Relaxed structures: CoSi2 on Si(001), with segregated B

The contact is strained to fit the semiconductor's face, in one or more orientations, and the learned potential PET-MAD chose the terminations. DFT then relaxed each cell, with the semiconductor's middle held.

A periodic cell with two interfaces (B2Co20Si102), relaxed in r2SCAN:
124
Lattice="7.6929 0 0 0 7.6929 0 1.9213 0.0275 35.0613" pbc="T T T"
Si 3.846 1.923 0.68
Si 7.693 1.923 0.68
Si 3.846 5.77 0.68
Si 7.693 5.77 0.68
Si 1.923 1.923 2.04
Si 5.77 1.923 2.04
Si 1.923 5.77 2.04
Si 5.77 5.77 2.04
Si 1.923 3.846 3.4
Si 5.77 3.846 3.4
Si 1.923 7.693 3.4
Si 5.77 7.693 3.4
Si 3.846 3.846 4.76
Si 7.693 3.846 4.76
Si 3.846 7.693 4.76
Si 7.693 7.693 4.76
Si 3.883 5.775 6.088
Si 7.656 5.776 6.088
Si 3.889 1.913 6.162
Si 7.648 1.913 6.162
Si 1.923 5.809 7.371
Si 1.923 1.912 7.48
Si 5.77 5.916 7.504
Si 5.769 1.687 7.634
Si 5.769 3.83 8.768
Si 1.923 3.897 8.773
B 5.768 7.601 8.75
Si 1.922 7.671 8.823
Si 4.048 7.192 9.847
Si 7.489 7.192 9.848
Si 3.862 4.765 9.991
Si 7.676 4.765 9.992
Co 1.923 4.042 11.071
Co 5.77 4.014 11.084
Si 3.861 7.663 12.203
Si 7.678 7.662 12.204
Si 1.923 2.122 12.276
Si 5.77 2.125 12.3
Si 3.842 3.927 12.345
Si 7.698 3.925 12.345
Si 5.771 5.808 12.444
Si 1.924 5.852 12.41
Co 3.846 1.896 13.479
Co 7.694 1.895 13.482
Co 3.847 5.849 13.666
Co 7.696 5.847 13.667
Si 3.847 0.07 14.936
Si 7.694 0.068 14.935
Si 1.924 1.936 14.863
Si 5.77 1.937 14.869
Si 3.846 3.845 14.89
Si 7.695 3.844 14.89
Si 1.924 5.784 14.952
Si 5.771 5.781 14.964
Co 1.926 0.046 16.22
Co 5.77 0.044 16.218
Co 1.925 3.842 16.199
Co 5.771 3.842 16.202
Si 1.923 1.954 17.549
Si 3.847 3.857 17.524
Si 7.694 3.858 17.519
Si 1.925 5.783 17.523
Si 5.771 5.782 17.528
Si 3.848 7.685 17.497
Si 7.694 7.687 17.494
Si 5.771 1.952 17.552
Co 3.847 1.901 18.826
Co 7.696 1.903 18.828
Co 3.848 5.799 18.848
Co 7.695 5.798 18.845
Si 1.925 1.878 20.111
Si 5.77 1.88 20.112
Si 3.848 3.855 20.096
Si 7.694 3.858 20.084
Si 1.925 5.796 20.159
Si 5.77 5.796 20.159
Si 3.847 7.704 20.185
Si 7.694 7.703 20.179
Co 1.926 3.792 21.383
Co 5.77 3.795 21.382
Co 1.924 0.053 21.57
Co 5.77 0.054 21.568
Si 3.849 3.79 22.64
Si 7.694 3.834 22.606
Si 1.929 5.715 22.706
Si 5.766 5.716 22.706
Si 7.693 7.516 22.75
Si 1.907 1.979 22.849
Si 5.785 1.98 22.848
Si 3.848 7.52 22.774
Co 3.847 5.6 23.981
Co 7.693 5.627 23.968
Si 1.908 4.878 25.062
Si 5.787 4.878 25.062
Si 1.72 2.45 25.207
Si 5.973 2.45 25.207
Si 3.846 1.973 26.234
B 7.693 2.042 26.308
Si 3.847 5.745 26.282
Si 7.694 5.812 26.286
Si 7.693 0.262 27.424
Si 3.846 0.038 27.577
Si 7.692 3.727 27.555
Si 3.846 3.835 27.687
Si 1.879 0.038 28.898
Si 5.813 0.038 28.897
Si 1.887 3.868 28.972
Si 5.806 3.868 28.972
Si 1.921 1.951 30.302
Si 5.768 1.951 30.302
Si 1.921 5.797 30.302
Si 5.768 5.797 30.302
Si 3.845 1.951 31.662
Si 7.691 1.951 31.662
Si 3.845 5.797 31.662
Si 7.691 5.797 31.662
Si 3.845 0.028 33.021
Si 7.691 0.028 33.021
Si 3.845 3.874 33.021
Si 7.691 3.874 33.021
Si 1.921 0.027 34.381
Si 5.768 0.027 34.381
Si 1.921 3.874 34.381
Si 5.768 3.874 34.381

A periodic cell with two interfaces (B2Co19Si106), relaxed in r2SCAN:
127
Lattice="3.8464 3.8464 0 -7.6929 7.6929 0 1.2645 0.6232 35.1801" pbc="T T T"
Si 0 1.923 0.68
Si -3.846 5.77 0.68
Si 0 5.77 0.68
Si -3.846 9.616 0.68
Si 1.923 1.923 2.04
Si -1.923 5.77 2.04
Si 1.923 5.77 2.04
Si -1.923 9.616 2.04
Si -1.923 3.846 3.4
Si 1.923 3.846 3.4
Si -5.77 7.693 3.4
Si -1.923 7.693 3.4
Si 0 3.846 4.76
Si 3.846 3.846 4.76
Si -3.846 7.693 4.76
Si 0 7.693 4.76
Si 0.009 1.931 6.144
Si -3.871 5.767 6.141
Si -0.044 5.76 6.099
Si -3.789 9.615 6.104
Si 1.861 5.774 7.444
Si 2.011 1.935 7.451
Si -1.95 5.74 7.491
Si -1.924 9.606 7.555
Si 1.978 3.866 8.809
Si -1.971 3.799 8.857
Si -1.948 7.626 8.876
Si -5.755 7.751 8.864
Si -0.007 0.839 10.026
Si 0.05 3.218 9.966
Si -0.039 7.611 10.328
Si -3.852 7.721 10.32
Co 2.071 3.951 11.595
Si -4.504 5.63 11.594
Si -0.191 4.302 12.006
Si 1.671 6.141 11.977
B -0.466 6.342 12.007
Co -2.945 9.095 12.017
Si -5.143 9.424 12.006
Si -3.311 11.274 12.022
Si -2.448 6.931 12.204
Si 1.155 3.019 13.739
Co -1.162 3.267 13.725
Si 3.048 4.84 13.763
Co -3.625 5.826 13.767
Si 0.387 7.398 13.805
Co -6.2 8.447 13.762
Si -3.922 8.135 13.874
Si -2.028 9.993 13.891
Si -1.447 5.472 14.004
Co 2.098 3.924 15.607
Si -0.164 4.163 15.716
Si 1.811 6.194 15.7
Co -0.453 6.455 15.716
Si -0.733 8.746 15.717
Co -3.002 9.05 15.74
Si -5.28 9.346 15.703
Si -3.308 11.326 15.69
Si -2.745 6.776 15.753
Si 1.182 2.99 17.545
Si 3.035 4.844 17.536
Co -1.096 3.265 17.589
Si -1.375 5.544 17.626
Co -3.662 5.823 17.611
Si 0.465 7.393 17.63
Si -3.958 8.106 17.602
Co -6.23 8.406 17.574
Si -2.086 9.98 17.614
Co 2.118 3.928 19.422
Si -5.312 9.349 19.438
Si -0.159 4.209 19.469
Si 1.822 6.203 19.48
Si -2.726 6.729 19.474
Si -0.759 8.75 19.496
Co -3.025 9.02 19.498
Si -3.306 11.314 19.465
Co -0.467 6.481 19.567
Si -4.023 8.024 21.193
Si 1.201 3.009 21.298
Si 3.09 4.863 21.285
Co -1.077 3.316 21.411
Si -1.407 5.579 21.442
Si 0.482 7.397 21.413
Co -6.2 8.39 21.418
Si -2.179 9.966 21.393
Co -3.726 5.824 21.463
Si -5.02 9.493 22.978
Co 2.179 3.962 23.158
Si -0.02 4.285 23.177
Si 1.818 6.141 23.156
Si -2.755 6.86 23.183
Si -0.889 8.692 23.201
B -3.031 8.902 23.187
Si 4.464 4.347 23.593
Co -0.491 6.508 23.589
Si 1.263 2.59 24.861
Si -2.625 10.17 24.861
Si -2.528 5.774 25.223
Si 1.264 7.241 25.156
Si -0.639 2.61 26.319
Si -4.553 6.347 26.327
Si -4.529 10.182 26.311
Si -0.598 6.417 26.374
Si 3.189 4.467 27.63
Si -0.57 4.486 27.732
Si -4.53 8.29 27.689
Si -0.717 8.324 27.739
Si -2.571 4.479 29.038
Si -6.449 8.315 29.04
Si 1.323 4.469 29.078
Si -2.624 8.307 29.081
Si 1.265 2.546 30.42
Si -2.582 6.393 30.42
Si 1.265 6.393 30.42
Si -2.582 10.239 30.42
Si -0.659 2.546 31.78
Si -4.505 6.393 31.78
Si -0.659 6.393 31.78
Si -4.505 10.239 31.78
Si -0.659 4.47 33.14
Si 3.188 4.47 33.14
Si -4.505 8.316 33.14
Si -0.659 8.316 33.14
Si -2.582 4.47 34.5
Si 1.265 4.47 34.5
Si -6.428 8.316 34.5
Si -2.582 8.316 34.5

A periodic cell with two interfaces (B2Co26Si140), relaxed in r2SCAN:
168
Lattice="3.8464 7.6929 0 -7.6929 3.8464 0 0.4957 -4.0255 37.853" pbc="T T T"
Si -3.846 1.923 0.68
Si 0 1.923 0.68
Si -3.846 5.77 0.68
Si 0 5.77 0.68
Si -3.846 9.616 0.68
Si -1.923 1.923 2.04
Si -5.77 5.77 2.04
Si -1.923 5.77 2.04
Si 1.923 5.77 2.04
Si -1.923 9.616 2.04
Si -5.77 3.846 3.4
Si -1.923 3.846 3.4
Si 1.923 3.846 3.4
Si -1.923 7.693 3.4
Si 1.923 7.693 3.4
Si 0 0 4.76
Si -3.846 3.846 4.76
Si 0 3.846 4.76
Si -3.846 7.693 4.76
Si 0 7.693 4.76
Si -0.082 1.918 6.097
Si -3.887 5.768 6.111
Si 0.061 5.779 6.111
Si -3.764 9.607 6.118
Si -3.874 1.921 6.175
Si -5.883 5.746 7.42
Si -1.903 5.795 7.389
Si -1.955 1.914 7.548
Si 2.036 5.769 7.452
Si -1.921 9.58 7.622
Si 1.921 3.816 8.761
Si -1.911 3.928 8.793
Si -5.869 3.899 8.888
Si 1.94 7.646 8.89
Si -1.943 7.569 8.958
Si -3.876 4.455 9.983
Si 0.037 4.482 10.032
Si -3.951 6.94 10.089
Si 0.057 6.876 10.103
Si -0.068 0.087 10.388
B -3.776 3.409 11.704
Si 0.29 1.51 12.345
Si 0.499 4.004 12.316
Si 3.79 6.361 12.324
Si -4.349 7.606 12.338
Si 0.821 7.058 12.374
Si -2.623 1.858 12.547
Si -5.251 2.244 12.592
Si -2.227 4.485 12.601
Si -1.778 7.306 12.632
Si -4.871 4.902 12.663
Co 2.019 5.335 13.441
Co -0.971 2.952 13.716
Co -6.48 3.769 13.794
Co -3.339 6.13 13.787
Co -4.136 0.717 13.879
Si -0.34 -1.24 15.012
Si 0.534 4.195 14.989
Si 0.902 6.803 15.028
Si -4.545 7.679 15.027
Si 0.095 1.441 15.084
Si -2.555 1.879 15.094
Si -5.286 2.268 15.129
Si -2.172 4.514 15.095
Si -4.896 4.93 15.126
Si -1.824 7.245 15.14
Co 1.646 2.656 16.343
Co -1.445 0.28 16.359
Co -3.721 3.405 16.403
Co -0.627 5.673 16.352
Co -3.015 8.8 16.369
Si 0.1 1.477 17.638
Si -0.289 -1.225 17.664
Si -2.586 1.829 17.661
Si -5.292 2.236 17.671
Si 0.486 4.146 17.657
Si -2.179 4.557 17.673
Si -4.912 4.942 17.662
Si 0.868 6.851 17.662
Si -1.829 7.23 17.651
Si -4.525 7.635 17.661
Co -4.143 0.689 18.954
Co -1.061 2.995 18.957
Co -6.441 3.79 18.957
Co 2.015 5.321 18.963
Co -3.368 6.081 18.951
Si -0.302 -1.211 20.242
Si 0.093 1.468 20.248
Si -5.273 2.253 20.237
Si 3.155 3.762 20.242
Si 0.478 4.162 20.238
Si -2.214 4.532 20.25
Si -2.602 1.849 20.253
Si -4.9 4.928 20.257
Si 0.865 6.848 20.273
Si -1.812 7.208 20.251
Co 1.582 2.649 21.547
Co -2.983 8.773 21.497
Co -1.438 0.341 21.564
Co -3.724 3.374 21.567
Co -0.661 5.654 21.557
Si -0.308 -1.246 22.782
Si -5.279 2.195 22.794
Si 3.152 3.79 22.818
Si -4.939 4.947 22.757
Si 0.885 6.789 22.847
Si -1.792 7.267 22.786
Si 0.067 1.513 22.887
Si -2.55 1.881 22.9
Si 0.452 4.138 22.929
Si -2.139 4.455 22.859
Co -3.352 6.071 23.968
Co 1.251 -0.059 24.094
Co -4.082 0.647 24.119
Co 2.004 5.287 24.21
Co -1.042 3.002 24.445
Si -4.754 4.805 25.247
Si -0.198 -1.313 25.264
Si -5.247 2.198 25.297
Si -1.824 7.204 25.337
Si 3.29 3.723 25.411
Si -2.21 4.724 25.441
Si -2.85 -0.765 25.534
Si 0.301 1.474 25.517
Si -2.6 1.692 25.557
Si 0.755 3.966 25.675
B -6.728 1.121 26.231
Co 2.153 2.268 26.803
Si 0.465 5.571 27.465
Si -3.39 4.802 27.596
Si -3.335 2.382 27.747
Si 0.398 0.882 27.807
Si 0.501 -1.599 27.885
Si -1.465 5.539 28.89
Si -1.518 -2.082 28.976
Si -1.447 1.714 29.048
Si 2.353 1.672 29.011
Si -5.215 1.799 29.074
Si -5.291 -0.219 30.295
Si 2.422 3.669 30.316
Si -1.526 -0.2 30.407
Si -1.333 3.675 30.358
Si -5.237 3.667 30.47
Si -3.417 -0.191 31.747
Si 0.459 -0.179 31.736
Si -3.277 3.675 31.742
Si 0.542 3.667 31.741
Si -3.349 7.51 31.696
Si 0.496 -2.102 33.093
Si -3.351 1.744 33.093
Si 0.496 1.744 33.093
Si -3.351 5.591 33.093
Si 0.496 5.591 33.093
Si -1.427 -2.102 34.453
Si -5.274 1.744 34.453
Si -1.427 1.744 34.453
Si 2.419 1.744 34.453
Si -1.427 5.591 34.453
Si -5.274 -0.179 35.813
Si -1.427 -0.179 35.813
Si -5.274 3.667 35.813
Si -1.427 3.667 35.813
Si 2.419 3.667 35.813
Si -3.351 -0.179 37.173
Si 0.496 -0.179 37.173
Si -3.351 3.667 37.173
Si 0.496 3.667 37.173
Si -3.351 7.514 37.173
